Relaxed point defects in SrZrB2S6 (R-3)

Each is one defect in a periodic cell, named by the atoms that it adds and removes. Nearby atoms may have rearranged, and its site needn't be the most stable one. Unless it was free, the lattice is the bulk crystal's, which may come from another functional.

One interstitial B atom (B11S30Sr5Zr5, charge +2, atomic moments summing to 0.6 μB), loosely relaxed in r2SCAN:
51
Lattice="-6.1935 -3.5758 6.8265 -9.2903 5.3637 0 -6.1935 -7.1517 -6.8265" pbc="T T T"
S -10.784 -5.35 -5.919
S -8.472 -7.008 -5.358
B -9.082 -5.236 -5.222
S -8.167 -3.759 -5.063
S -14.226 -3.902 -4.954
S -4.85 -5.308 -4.889
S -11.565 -1.777 -4.703
Zr -6.077 -3.636 -3.428
Zr -12.736 -3.315 -2.995
S -7.173 -5.503 -2.062
S -16.591 -3.285 -2.073
S -7.652 -2.154 -2.125
S -10.558 -7.171 -2.049
B -12.372 -7.134 -1.99
B -9.434 -1.857 -1.991
S -13.205 -5.513 -1.872
B -15.686 -1.75 -1.939
S -10.528 -3.3 -1.761
S -4.153 -3.336 -1.767
B -3.065 -1.907 -1.731
S -9.978 -0.14 -1.74
S -3.933 -0.204 -1.465
S -13.915 -1.881 -1.429
Sr -21.375 -5.434 -0.066
Sr -6.811 -0.336 -0.133
Sr -15.586 -5.139 0.031
Sr -9.248 -5.412 0.081
Sr -12.267 0.018 0.222
B -3.616 0.43 0.217
S -5.153 -2.083 1.692
S -14.834 0.138 1.836
S -11.021 2.193 1.771
B -6.246 -3.549 1.896
S -8.045 -3.308 1.887
S -17.458 -2.239 1.892
S -11.512 -5.212 2.034
S -14.134 -3.435 1.991
S -8.595 0.228 2.029
B -9.259 1.924 2.024
B -18.517 -3.697 2.07
B -12.331 -3.594 2.114
S -11.318 -2.101 2.088
Zr -15.406 -1.786 3.438
Zr -3.259 -1.849 3.363
Zr -9.232 -1.654 3.481
S -13.222 1.556 4.67
B -12.334 -0.024 4.816
S -10.532 0.006 4.872
S -13.374 -1.499 4.993
S -7.154 -1.514 4.993
S -16.783 -0.135 4.991

S in place of one Sr atom (B10S31Sr4Zr5, charge +2), loosely relaxed in r2SCAN:
50
Lattice="-6.1935 -3.5758 6.8265 -9.2903 5.3637 0 -6.1935 -7.1517 -6.8265" pbc="T T T"
S -8.4 -6.94 -5.062
S -11.024 -5.174 -5.037
B -9.224 -5.33 -4.866
S -14.445 -3.862 -4.94
S -11.603 -1.673 -4.87
S -4.889 -5.264 -4.769
S -8.194 -3.828 -4.845
Zr -9.127 -8.768 -3.625
Zr -12.395 -3.63 -3.48
Zr -6.156 -3.632 -3.372
B -12.213 -7.318 -1.904
S -13.168 -5.82 -1.938
S -10.34 -3.351 -1.919
S -16.553 -3.278 -1.902
S -3.903 -2.915 -1.902
B -15.387 -1.871 -1.896
B -9.305 -1.858 -1.932
S -10.457 -7.517 -1.776
S -7.491 -2.023 -1.808
B -3.133 -1.309 -1.829
S -10.097 -0.192 -1.847
S -6.651 -5.504 -1.66
S -13.617 -2.221 -1.733
Sr -15.575 -5.508 -0.055
Sr -12.653 0.118 -0.127
Sr -9.228 -5.387 -0.049
Sr -6.327 -0.063 0.108
S -11.432 -2.132 1.591
S -11.137 2.014 1.729
S -14.184 -3.585 1.809
B -12.357 -3.683 1.885
S -8.017 -3.409 1.916
S -17.512 -2.125 1.916
S -5.143 -2.132 1.93
S -8.646 0.16 1.948
S -11.506 -5.246 1.958
B -9.334 1.865 1.953
B -18.581 -3.608 2.072
B -6.19 -3.599 2.052
S -14.766 0.099 2.066
Zr -9.55 -1.835 3.125
Zr -15.394 -2.086 3.296
S -10.853 -0.009 4.727
S -7.205 -1.653 4.91
B -12.647 -0.112 4.87
S -13.22 1.616 4.931
S -7.456 -5.106 5.1
S -10.166 -3.315 5.095
S -13.652 -1.566 5.076
S -6.337 -3.418 5.705

S in place of one Sr atom (B10S31Sr4Zr5, charge -2), relaxed in r2SCAN:
50
Lattice="-6.1935 -3.5758 6.8265 -9.2903 5.3637 0 -6.1935 -7.1517 -6.8265" pbc="T T T"
S -7.115 -7.148 -6.068
S -8.757 -6.999 -4.988
S -8.223 -3.865 -4.953
S -11.141 -5.131 -4.882
S -4.816 -5.105 -4.919
S -14.373 -3.946 -4.926
S -11.602 -1.631 -4.868
B -9.345 -5.269 -4.821
Zr -6.131 -3.622 -3.451
Zr -12.512 -3.541 -3.383
S -10.574 -7.305 -1.967
B -12.395 -7.168 -2.002
S -16.528 -3.281 -1.957
B -15.516 -1.777 -1.988
B -9.245 -1.798 -1.987
B -3.044 -1.822 -2.015
S -9.99 -0.134 -1.959
S -7.013 -5.509 -1.938
S -10.337 -3.242 -1.883
S -7.441 -1.969 -1.861
S -13.116 -5.505 -1.801
S -4.144 -3.263 -1.813
S -13.712 -1.93 -1.796
Sr -6.064 0.042 -0.054
Sr -9.361 -5.369 -0.05
Sr -15.515 -5.335 0.014
Sr -12.237 -0.002 -0.009
S -17.411 -2.114 1.72
S -8.535 0.101 1.726
S -14.157 -3.399 1.849
S -7.981 -3.435 1.814
S -5.132 -2.127 1.837
S -14.691 0.119 1.765
S -11.615 -5.227 1.892
B -6.178 -3.612 1.893
S -11.279 -2.115 1.867
S -11.062 1.941 1.921
B -12.36 -3.569 1.958
B -18.518 -3.541 1.972
B -9.25 1.765 1.953
Zr -9.164 -1.77 3.401
Zr -15.482 -1.727 3.394
Zr -12.452 3.437 3.47
S -9.985 -3.74 4.836
S -13.36 -1.521 4.841
B -12.343 -0.015 4.835
S -7.2 -1.507 4.887
S -16.734 -0.214 4.878
S -10.528 -0.207 4.959
S -13.137 1.603 5.006

S in place of one Sr atom (B10S31Sr4Zr5, charge -4), loosely relaxed in r2SCAN:
50
Lattice="-6.1935 -3.5758 6.8265 -9.2903 5.3637 0 -6.1935 -7.1517 -6.8265" pbc="T T T"
S -14.406 -3.839 -5.059
S -11.13 -5.139 -4.998
S -4.92 -5.114 -4.996
S -8.284 -3.884 -4.867
S -11.674 -1.612 -4.89
S -8.61 -7.017 -4.845
B -9.322 -5.386 -4.807
Zr -6.136 -3.693 -3.454
Zr -12.544 -3.62 -3.486
B -9.277 -1.822 -1.975
B -3.056 -1.841 -1.957
S -10.644 -7.327 -1.894
B -12.463 -7.197 -1.927
S -13.22 -5.534 -1.856
S -10.367 -3.275 -1.907
S -7.476 -1.996 -1.851
B -15.487 -1.791 -1.913
S -10.014 -0.153 -1.925
S -6.964 -5.509 -1.808
S -16.52 -3.282 -1.842
S -4.142 -3.302 -1.806
S -13.679 -1.952 -1.84
Sr -6.135 0.037 -0.074
S -12.373 -10.673 -0.002
Sr -9.408 -5.372 -0.031
Sr -12.272 -0.004 0.021
Sr -15.543 -5.412 0.068
S -14.195 -3.371 1.839
S -7.997 -3.424 1.826
S -17.528 -2.079 1.796
S -5.158 -2.089 1.832
S -14.718 0.134 1.801
S -8.451 0.162 1.85
S -11.66 -5.221 1.914
B -6.19 -3.581 1.902
B -18.622 -3.538 1.948
S -11.309 -2.094 1.903
B -9.211 1.825 1.921
S -11.03 1.954 1.884
B -12.394 -3.55 1.966
Zr -15.544 -1.682 3.44
Zr -12.385 3.573 3.405
Zr -9.123 -1.76 3.485
B -12.355 0.009 4.789
S -13.074 1.636 4.822
S -10.009 -3.769 4.881
S -13.399 -1.491 4.852
S -16.753 -0.253 4.986
S -10.548 -0.234 4.996
S -7.276 -1.525 5.063

S in place of one Sr atom (B10S31Sr4Zr5, charge +1, atomic moments summing to 0.7 μB), relaxed in r2SCAN:
50
Lattice="-6.1935 -3.5758 6.8265 -9.2903 5.3637 0 -6.1935 -7.1517 -6.8265" pbc="T T T"
S -11.041 -5.164 -5.028
S -8.455 -6.978 -4.886
S -14.44 -3.868 -4.939
S -8.2 -3.859 -4.873
B -9.241 -5.357 -4.818
S -4.872 -5.241 -4.798
S -11.583 -1.645 -4.81
Zr -12.408 -3.647 -3.465
Zr -18.439 -3.537 -3.502
Zr -6.167 -3.656 -3.381
B -12.306 -7.318 -1.947
S -13.169 -5.746 -1.917
S -10.335 -3.316 -1.903
S -3.988 -3.012 -1.923
B -15.393 -1.846 -1.868
B -9.29 -1.829 -1.929
B -3.171 -1.425 -1.877
S -10.556 -7.548 -1.776
S -16.56 -3.245 -1.807
S -13.616 -2.168 -1.753
S -7.478 -1.994 -1.843
S -10.052 -0.148 -1.811
S -6.687 -5.488 -1.648
Sr -9.276 -5.446 -0.059
Sr -12.623 0.116 -0.108
Sr -15.605 -5.52 -0.048
Sr -6.292 -0.042 0.067
S -11.435 -2.146 1.563
S -14.212 -3.561 1.817
S -8 -3.415 1.836
S -11.111 1.978 1.762
S -11.554 -5.254 1.932
B -12.386 -3.677 1.868
S -5.14 -2.115 1.935
S -8.597 0.138 1.886
B -9.301 1.831 1.945
B -6.183 -3.584 2.03
S -17.495 -2.092 1.968
B -18.559 -3.582 2.098
S -14.728 0.126 2.068
Zr -9.531 -1.851 3.104
Zr -15.349 -2.017 3.335
S -10.611 -0.123 4.71
B -12.421 -0.05 4.805
S -7.38 -1.569 4.873
S -7.508 -5.089 4.993
S -10.193 -3.421 5.003
S -13.49 -1.501 4.978
S -13.024 1.632 4.992
S -6.682 -3.355 5.772

S in place of one Sr atom (B10S31Sr4Zr5, charge -1, atomic moments summing to 0.6 μB), loosely relaxed in r2SCAN:
50
Lattice="-6.1935 -3.5758 6.8265 -9.2903 5.3637 0 -6.1935 -7.1517 -6.8265" pbc="T T T"
S -7.131 -7.054 -6.104
S -8.227 -3.825 -4.965
S -8.695 -6.983 -4.937
B -9.333 -5.224 -4.863
S -4.852 -5.176 -4.944
S -11.12 -5.147 -4.94
S -14.367 -3.942 -4.934
S -11.595 -1.647 -4.877
Zr -6.1 -3.611 -3.432
Zr -12.487 -3.536 -3.386
S -10.529 -7.307 -1.986
B -12.351 -7.158 -2.022
S -16.525 -3.283 -1.973
B -15.521 -1.775 -1.996
B -9.257 -1.788 -2.005
B -3.04 -1.812 -2.009
S -9.994 -0.125 -1.953
S -7.011 -5.507 -1.938
S -10.341 -3.238 -1.888
S -7.456 -1.986 -1.884
S -13.073 -5.498 -1.807
S -4.119 -3.28 -1.837
S -13.716 -1.946 -1.806
Sr -6.151 0.024 -0.062
Sr -9.35 -5.36 -0.034
Sr -15.509 -5.308 -0.013
Sr -12.245 -0.015 -0.007
S -8.577 0.102 1.748
S -14.163 -3.382 1.839
S -7.959 -3.41 1.801
S -17.469 -2.11 1.758
S -5.11 -2.101 1.846
S -14.681 0.13 1.784
S -11.63 -5.236 1.887
B -6.157 -3.595 1.9
S -11.277 -2.124 1.871
S -11.067 1.989 1.893
B -18.544 -3.572 1.969
B -12.366 -3.569 1.961
B -9.255 1.778 1.961
Zr -9.165 -1.794 3.412
Zr -15.51 -1.731 3.377
Zr -12.49 3.302 3.561
S -13.366 -1.541 4.812
S -10.005 -3.742 4.873
S -7.163 -1.495 4.851
S -16.729 -0.178 4.896
B -12.34 -0.051 4.862
S -10.532 -0.222 4.974
S -13.152 1.561 5.119

S in place of one Sr atom (B10S31Sr4Zr5, charge -3, atomic moments summing to 0.7 μB), loosely relaxed in r2SCAN:
50
Lattice="-6.1935 -3.5758 6.8265 -9.2903 5.3637 0 -6.1935 -7.1517 -6.8265" pbc="T T T"
S -11.111 -5.166 -4.968
S -14.388 -3.89 -4.988
S -8.556 -7.022 -4.882
S -4.887 -5.105 -4.906
S -8.278 -3.886 -4.862
S -11.652 -1.623 -4.869
B -9.301 -5.396 -4.804
Zr -12.509 -3.616 -3.453
Zr -6.159 -3.661 -3.427
B -12.449 -7.164 -1.958
B -9.283 -1.81 -1.979
B -3.092 -1.829 -1.985
S -10.632 -7.315 -1.921
S -10.36 -3.268 -1.893
S -7.482 -1.988 -1.851
B -15.491 -1.794 -1.919
S -10.019 -0.143 -1.922
S -13.191 -5.503 -1.823
S -6.971 -5.514 -1.813
S -16.529 -3.282 -1.847
S -4.178 -3.279 -1.779
S -13.684 -1.957 -1.828
Sr -6.133 0.039 -0.069
S -21.64 -5.352 -0.021
Sr -9.402 -5.372 -0.018
Sr -12.276 -0.001 0.011
Sr -15.546 -5.409 0.063
S -14.195 -3.384 1.842
S -7.993 -3.417 1.819
S -17.497 -2.097 1.77
S -5.149 -2.09 1.835
S -14.708 0.141 1.803
S -8.482 0.134 1.818
S -11.658 -5.23 1.914
B -6.187 -3.579 1.909
S -11.318 -2.103 1.885
S -11.043 1.944 1.913
B -12.394 -3.562 1.97
B -18.585 -3.545 1.978
B -9.226 1.796 1.952
Zr -9.168 -1.758 3.446
Zr -15.52 -1.711 3.419
Zr -12.387 3.573 3.407
B -12.377 0.021 4.792
S -10.028 -3.752 4.861
S -13.403 -1.487 4.855
S -16.79 -0.266 4.903
S -13.119 1.648 4.86
S -7.289 -1.476 4.982
S -10.568 -0.206 4.962

S in place of one Zr atom (B10S31Sr5Zr4, charge +2), loosely relaxed in r2SCAN:
50
Lattice="-6.1935 -3.5758 6.8265 -9.2903 5.3637 0 -6.1935 -7.1517 -6.8265" pbc="T T T"
S -8.597 -7.072 -5.017
S -14.401 -3.899 -4.983
S -8.194 -3.935 -4.971
S -11.629 -1.613 -4.958
S -11.078 -5.152 -4.874
B -9.28 -5.392 -4.844
Zr -6.224 -3.564 -3.383
Zr -12.414 -3.534 -3.411
B -3.004 -1.925 -2.076
B -9.216 -1.628 -2.055
S -10.092 -0.04 -2.087
S -10.594 -7.367 -1.958
B -12.392 -7.129 -1.992
B -15.536 -1.758 -1.984
S -7.025 -5.478 -1.898
S -16.557 -3.259 -1.852
S -4.11 -3.343 -1.919
S -13.724 -1.898 -1.92
S -7.425 -1.854 -1.888
S -13.075 -5.449 -1.821
S -10.35 -3.035 -1.842
Sr -15.519 -5.452 -0.052
Sr -9.468 -5.359 -0.057
Sr -12.339 -10.648 0.04
Sr -12.387 -0.005 -0.002
Sr -6.014 -0.007 0.05
S -10.929 -8.497 1.735
S -5.13 -2.332 1.829
S -11.827 -5.125 1.861
S -8.057 -3.516 1.874
S -11.37 -2.028 1.911
S -8.452 0.108 1.881
S -11.042 1.888 1.907
B -6.266 -3.738 2.041
B -18.451 -3.506 2.024
B -9.23 1.753 1.972
S -14.294 -3.407 2.064
B -12.48 -3.442 2.068
S -17.473 -1.986 2.072
S -14.679 0.039 2.073
S -15.475 -1.786 3.408
Zr -9.256 -1.803 3.37
Zr -12.358 3.521 3.402
S -13.481 -1.6 4.758
S -16.675 -0.181 4.75
B -12.511 -0.077 4.799
S -9.852 -3.819 4.954
S -7.282 -1.437 4.96
S -13.139 1.607 4.955
S -10.741 -0.448 5.082

S in place of one Zr atom (B10S31Sr5Zr4, charge -2), loosely relaxed in r2SCAN:
50
Lattice="-6.1935 -3.5758 6.8265 -9.2903 5.3637 0 -6.1935 -7.1517 -6.8265" pbc="T T T"
S -11.101 -5.235 -5.111
S -8.537 -7.068 -5.043
B -9.291 -5.42 -4.964
S -14.455 -4.038 -4.954
S -8.236 -3.937 -4.994
S -11.353 -1.467 -4.856
Zr -12.317 -3.607 -3.557
Zr -6.127 -3.529 -3.521
S -13.68 -1.853 -2.33
S -7.02 -5.577 -2.156
B -15.486 -1.806 -2.242
S -10.475 -7.255 -1.966
B -12.282 -7.139 -1.972
S -13.037 -5.485 -1.953
S -16.467 -3.304 -1.996
S -10.469 -3.189 -1.899
S -4.367 -3.42 -1.76
B -9.254 -1.803 -1.785
S -7.481 -2.284 -1.734
B -3.311 -1.906 -1.563
S -9.673 -0.145 -1.406
S -10.961 3.131 -1.11
Sr -9.215 -5.136 -0.162
Sr -6.685 0.152 -0.167
Sr -12.302 -0.285 -0.109
Sr -9.208 5.159 -0.099
Sr -15.319 -5.333 -0.03
S -13.74 -3.049 0.859
B -12.234 -3.479 1.639
S -10.964 -8.725 1.702
S -14.892 0.021 1.695
S -11.597 -5.204 1.817
S -5.187 -2.249 1.818
B -18.454 -3.495 1.91
B -6.297 -3.658 2.039
S -11.128 -2.058 1.994
S -17.793 -1.77 1.962
B -9.289 1.616 2.118
S -11.107 1.723 2.054
S -8.072 -3.576 2.22
S -8.431 0.042 2.233
S -15.89 -1.391 2.814
Zr -12.375 3.513 3.34
Zr -9.363 -1.885 3.753
B -12.373 0.118 5.047
S -7.146 -1.46 5.075
S -13.62 -1.103 5.053
S -10.259 -3.791 5.15
S -10.559 -0.18 5.159
S -12.925 1.881 5.159

S in place of one Zr atom (B10S31Sr5Zr4, charge +1, atomic moments summing to 0.7 μB), relaxed in r2SCAN:
50
Lattice="-6.1935 -3.5758 6.8265 -9.2903 5.3637 0 -6.1935 -7.1517 -6.8265" pbc="T T T"
S -8.593 -7.07 -4.994
S -14.394 -3.892 -4.957
S -8.204 -3.931 -4.974
S -11.082 -5.156 -4.887
S -11.616 -1.606 -4.94
B -9.283 -5.393 -4.847
Zr -6.216 -3.565 -3.402
Zr -12.385 -3.518 -3.401
B -3.003 -1.898 -2.06
B -12.39 -7.129 -1.99
B -15.538 -1.77 -1.988
B -9.241 -1.657 -2.029
S -10.086 -0.055 -2.034
S -10.591 -7.365 -1.947
S -7.011 -5.482 -1.904
S -16.567 -3.265 -1.878
S -4.108 -3.326 -1.931
S -13.728 -1.928 -1.899
S -7.444 -1.88 -1.895
S -13.078 -5.452 -1.842
S -10.353 -3.093 -1.832
Sr -12.355 -10.68 0.034
Sr -15.507 -5.418 -0.043
Sr -9.413 -5.371 -0.04
Sr -12.383 -0.002 -0.005
Sr -6.066 -0.001 0.032
S -10.975 -8.565 1.761
S -5.127 -2.278 1.821
S -11.793 -5.149 1.852
S -8.037 -3.489 1.884
S -11.372 -2.043 1.921
S -8.467 0.113 1.893
S -11.039 1.918 1.89
B -6.24 -3.713 2.019
B -18.477 -3.502 2.011
B -12.476 -3.472 2.05
S -14.285 -3.41 2.03
S -17.498 -1.986 2.031
S -14.686 0.05 2.026
B -9.229 1.764 1.978
S -15.486 -1.79 3.408
Zr -9.264 -1.803 3.391
Zr -12.385 3.51 3.392
S -13.465 -1.594 4.788
S -16.677 -0.169 4.788
B -12.483 -0.08 4.807
S -13.151 1.599 4.932
S -9.881 -3.798 4.962
S -7.273 -1.44 4.963
S -10.693 -0.378 5.055

S in place of one Zr atom (B10S31Sr5Zr4, charge -1, atomic moments summing to 0.7 μB), loosely relaxed in r2SCAN:
50
Lattice="-6.1935 -3.5758 6.8265 -9.2903 5.3637 0 -6.1935 -7.1517 -6.8265" pbc="T T T"
S -8.524 -7.085 -5.09
S -11.065 -5.213 -5.102
B -9.258 -5.427 -4.974
S -8.194 -3.95 -5.006
S -14.427 -4.01 -4.93
S -11.318 -1.478 -4.804
Zr -12.293 -3.624 -3.518
Zr -6.143 -3.52 -3.491
S -13.703 -1.895 -2.316
B -15.508 -1.811 -2.222
S -10.51 -7.315 -2.074
S -6.99 -5.551 -2.071
B -12.309 -7.173 -2.001
S -16.505 -3.308 -2.001
S -13.03 -5.503 -1.921
S -4.198 -3.417 -1.832
S -10.442 -3.19 -1.847
S -7.46 -2.196 -1.803
B -3.27 -1.84 -1.786
B -9.256 -1.778 -1.747
S -10.791 3.446 -1.647
S -9.724 -0.148 -1.3
Sr -9.337 -5.329 -0.173
Sr -12.427 -0.404 -0.057
Sr -6.653 0.094 -0.074
Sr -15.352 -5.367 -0.045
Sr -9.104 5.229 -0.01
S -13.885 -3.064 0.994
S -10.891 -8.662 1.71
B -12.328 -3.476 1.721
S -11.658 -5.196 1.823
S -5.242 -2.26 1.794
S -11.091 1.8 1.811
B -18.405 -3.503 1.997
S -8.158 -3.517 2.025
S -17.669 -1.798 2.023
B -6.373 -3.639 2.09
S -11.266 -2.041 2.101
S -14.811 0.092 2.095
B -9.285 1.66 2.054
S -8.471 0.067 2.24
S -15.835 -1.461 3.029
Zr -12.349 3.464 3.267
Zr -9.335 -1.874 3.698
B -12.387 0.07 5.02
S -10.274 -3.785 5.149
S -7.164 -1.494 5.078
S -13.607 -1.182 5.131
S -10.573 -0.208 5.111
S -12.956 1.825 5.053

S in place of one B atom (B9S31Sr5Zr5, charge +3), loosely relaxed in r2SCAN:
50
Lattice="-6.1935 -3.5758 6.8265 -9.2903 5.3637 0 -6.1935 -7.1517 -6.8265" pbc="T T T"
S -11.074 -5.273 -5.083
S -8.501 -7.086 -4.953
S -4.843 -5.149 -5.03
S -8.24 -3.957 -4.986
B -9.263 -5.444 -4.922
S -14.369 -3.896 -4.91
S -11.553 -1.623 -4.86
Zr -6.152 -3.425 -3.624
Zr -12.217 -3.664 -3.499
S -15.493 -1.836 -2.649
S -10.594 -7.17 -2.183
B -12.403 -7.136 -2.097
S -13.249 -5.536 -2.053
S -4.197 -3.291 -2.004
S -6.804 -5.399 -1.901
S -16.762 -3.245 -1.865
B -9.302 -1.876 -1.88
B -3.168 -1.802 -1.932
S -13.638 -2.19 -1.819
S -7.514 -2.208 -1.836
S -10.48 -3.263 -1.695
S -9.899 -0.171 -1.701
S -10.669 3.332 -1.714
Sr -6.443 0.014 -0.125
Sr -9.234 -5.505 -0.02
Sr -15.369 -5.274 0.048
Sr -12.45 0.087 -0.015
Sr -9.251 5.323 -0.001
S -5.213 -2.163 1.642
S -11.645 -5.106 1.728
B -6.279 -3.614 1.948
S -8.088 -3.464 1.925
S -11.045 1.938 1.926
B -18.531 -3.559 2.016
B -12.374 -3.453 2.001
S -14.176 -3.348 2.034
S -17.473 -2.087 1.98
S -11.38 -1.939 1.989
S -14.738 0.136 1.986
S -8.512 0.141 2.043
B -9.246 1.792 2.063
Zr -3.288 -1.895 3.223
Zr -9.283 -1.886 3.526
Zr -15.513 -1.751 3.582
S -7.176 -1.512 4.919
B -12.3 0.13 4.968
S -10.085 -3.721 5.065
S -13.5 -1.229 5.061
S -10.528 -0.172 5.076
S -12.928 1.841 5.144

S in place of one B atom (B9S31Sr5Zr5, charge +1), loosely relaxed in r2SCAN:
50
Lattice="-6.1935 -3.5758 6.8265 -9.2903 5.3637 0 -6.1935 -7.1517 -6.8265" pbc="T T T"
Sr -6.192 -7.15 -6.822
S -11.057 -5.233 -5.04
S -8.218 -3.906 -4.959
S -8.493 -7.04 -4.89
B -9.248 -5.392 -4.869
S -4.893 -5.197 -4.921
S -14.415 -3.886 -4.918
S -11.613 -1.655 -4.904
Zr -12.287 -3.689 -3.493
Zr -6.14 -3.455 -3.509
S -15.458 -1.804 -2.618
B -12.397 -7.178 -2
B -3.105 -1.756 -1.964
S -10.59 -7.344 -1.904
S -13.144 -5.53 -1.923
S -4.169 -3.228 -1.91
B -9.322 -1.827 -1.921
S -6.784 -5.376 -1.8
S -10.431 -3.263 -1.781
S -16.719 -3.202 -1.781
S -13.619 -2.165 -1.758
S -7.521 -2.098 -1.839
S -9.985 -0.146 -1.796
Sr -6.287 0.001 -0.077
Sr -9.251 -5.446 -0.005
Sr -15.428 -5.343 0.018
Sr -12.428 0.07 0.01
S -11.653 -5.159 1.78
S -5.179 -2.125 1.773
S -14.211 -3.378 1.925
S -8.051 -3.419 1.877
S -11.363 -2.03 1.904
S -14.758 0.135 1.914
S -8.536 0.144 1.911
S -11.091 1.97 1.905
B -18.564 -3.586 2.023
B -6.249 -3.596 1.953
B -12.407 -3.505 1.964
S -17.528 -2.101 1.95
B -9.286 1.789 2.005
Zr -3.235 -1.834 3.336
Zr -9.303 -1.786 3.42
Zr -15.496 -1.775 3.467
S -7.244 -1.507 4.922
B -12.332 0.039 4.896
S -10.045 -3.686 4.978
S -13.447 -1.39 4.96
S -16.789 -0.179 4.991
S -10.538 -0.173 4.996
S -13.027 1.717 5.056

Sr in place of one Zr atom (B10S30Sr6Zr4, charge -2), loosely relaxed in r2SCAN:
50
Lattice="-6.1935 -3.5758 6.8265 -9.2903 5.3637 0 -6.1935 -7.1517 -6.8265" pbc="T T T"
S -8.489 -6.946 -5.109
S -4.96 -5.277 -5.085
S -8.327 -3.783 -5.054
S -11.12 -5.266 -4.989
B -9.298 -5.321 -4.98
S -11.792 -1.897 -4.981
S -14.48 -3.95 -4.728
Zr -6.15 -3.54 -3.648
Zr -9.337 -8.78 -3.53
Zr -12.339 -3.744 -3.305
S -6.915 -5.509 -2.207
B -15.407 -1.757 -2.185
S -16.482 -3.207 -2.115
S -4.214 -3.331 -1.999
S -13.617 -1.942 -1.951
B -12.373 -7.201 -1.859
S -7.411 -2.181 -1.898
S -10.551 -7.254 -1.847
S -10.32 -3.378 -1.804
B -9.215 -1.922 -1.783
B -3.288 -1.762 -1.847
S -13.182 -5.577 -1.727
S -10.83 3.429 -1.603
S -9.743 -0.272 -1.352
Sr -8.87 -5.362 -0.009
Sr -15.695 -5.094 0.03
Sr -12.385 0.003 -0.007
Sr -6.611 -0.007 -0.01
Sr -9.08 5.087 -0.05
S -15.025 0.265 1.349
S -17.447 -2.51 1.36
S -13.938 -3.434 1.608
B -18.646 -3.773 1.74
S -11.351 -5.237 1.767
B -12.189 -3.609 1.84
B -6.261 -3.447 1.775
S -5.158 -1.99 1.79
S -8.066 -3.191 1.891
S -11.152 1.933 1.944
S -11.264 -2.038 1.982
S -8.565 0.139 2.203
B -9.361 1.752 2.176
Sr -15.49 -1.788 3.412
Zr -9.332 -1.835 3.644
S -10.321 -3.71 5.049
S -7.149 -1.587 5.041
S -12.973 1.895 4.98
S -10.517 -0.097 5.076
B -12.314 0.193 5.073
S -13.514 -1.071 5.447

Zr in place of one S atom (B10S29Sr5Zr6, charge +2), loosely relaxed in r2SCAN:
50
Lattice="-6.1935 -3.5758 6.8265 -9.2903 5.3637 0 -6.1935 -7.1517 -6.8265" pbc="T T T"
S -8.581 -6.887 -5.057
S -8.327 -3.743 -4.998
B -9.345 -5.254 -4.907
S -11.151 -5.067 -4.921
S -14.317 -3.848 -4.794
S -11.56 -1.525 -4.567
Zr -6.272 -3.803 -3.586
Zr -12.231 -3.571 -3.158
S -10.652 -7.306 -2.169
S -16.54 -3.254 -2.102
B -12.447 -7.163 -1.966
B -15.495 -1.795 -1.954
S -7.121 -5.528 -1.861
B -3.221 -1.884 -1.899
S -10.743 3.065 -1.903
S -4.372 -3.349 -1.781
S -13.707 -1.881 -1.77
S -8.935 -0.408 -1.819
S -10.138 -3.27 -1.661
S -13.081 -5.486 -1.583
B -8.575 -2.208 -1.533
Zr -6.577 -3.516 -0.377
Sr -11.68 -0.06 -0.362
Sr -15.778 -5.319 -0.051
Sr -6.398 0.363 -0.111
Sr -9.359 5.087 -0.105
Sr -10.099 -5.619 0.164
S -14.269 -3.26 1.52
S -11.101 -8.724 1.635
S -5.322 -2.09 1.599
S -14.815 0.141 1.662
S -11.014 2.078 1.694
S -8.164 -3.48 1.796
S -17.601 -2.02 1.835
S -11.394 -2.047 1.901
B -6.329 -3.602 1.969
B -18.59 -3.52 2.009
B -12.531 -3.44 2.016
S -8.526 0.17 2
B -9.213 1.865 2.028
S -11.892 -5.073 2.474
Zr -15.427 -1.879 3.25
Zr -3.114 -1.743 3.188
Zr -9.305 -1.773 3.455
B -12.441 0.214 4.726
S -13.55 -1.208 4.813
S -10.663 -0.138 4.863
S -13.134 1.871 4.906
S -7.321 -1.483 5.018
S -10.026 -3.774 5.059

Zr in place of one S atom (B10S29Sr5Zr6, charge +3, atomic moments summing to 0.6 μB), loosely relaxed in r2SCAN:
50
Lattice="-6.1935 -3.5758 6.8265 -9.2903 5.3637 0 -6.1935 -7.1517 -6.8265" pbc="T T T"
S -8.576 -6.88 -5.071
S -8.306 -3.73 -4.974
B -9.325 -5.242 -4.899
S -11.126 -5.027 -4.918
S -14.313 -3.841 -4.796
S -11.518 -1.487 -4.512
Zr -6.197 -3.836 -3.683
Zr -12.268 -3.567 -3.166
S -10.693 -7.3 -2.252
S -16.532 -3.211 -2.052
B -12.477 -7.158 -1.989
S -7.145 -5.488 -1.885
B -3.246 -1.89 -1.891
B -15.481 -1.75 -1.943
S -10.789 2.99 -1.88
S -4.441 -3.335 -1.751
S -13.701 -1.825 -1.781
S -8.893 -0.433 -1.792
S -13.097 -5.479 -1.584
S -10.159 -3.283 -1.645
B -8.618 -2.24 -1.545
Zr -6.608 -3.532 -0.345
Sr -11.658 -0.065 -0.336
Sr -6.346 0.438 -0.108
Sr -9.384 5.043 -0.148
Sr -15.788 -5.332 -0.032
Sr -10.113 -5.669 0.1
S -14.256 -3.267 1.52
S -11.066 -8.754 1.55
S -5.335 -2.108 1.617
S -14.814 0.141 1.723
S -11.006 2.071 1.715
S -8.142 -3.488 1.823
S -17.596 -1.989 1.814
S -11.377 -2.075 1.901
B -18.554 -3.505 1.99
B -12.52 -3.459 2.013
S -8.511 0.171 1.982
B -9.206 1.862 2.031
B -6.305 -3.614 2.075
S -11.871 -5.107 2.444
Zr -3.051 -1.719 3.212
Zr -15.453 -1.969 3.281
Zr -9.323 -1.735 3.469
B -12.466 0.229 4.703
S -13.57 -1.2 4.778
S -10.688 -0.134 4.871
S -13.154 1.885 4.883
S -10.031 -3.776 5.031
S -7.346 -1.478 5.034
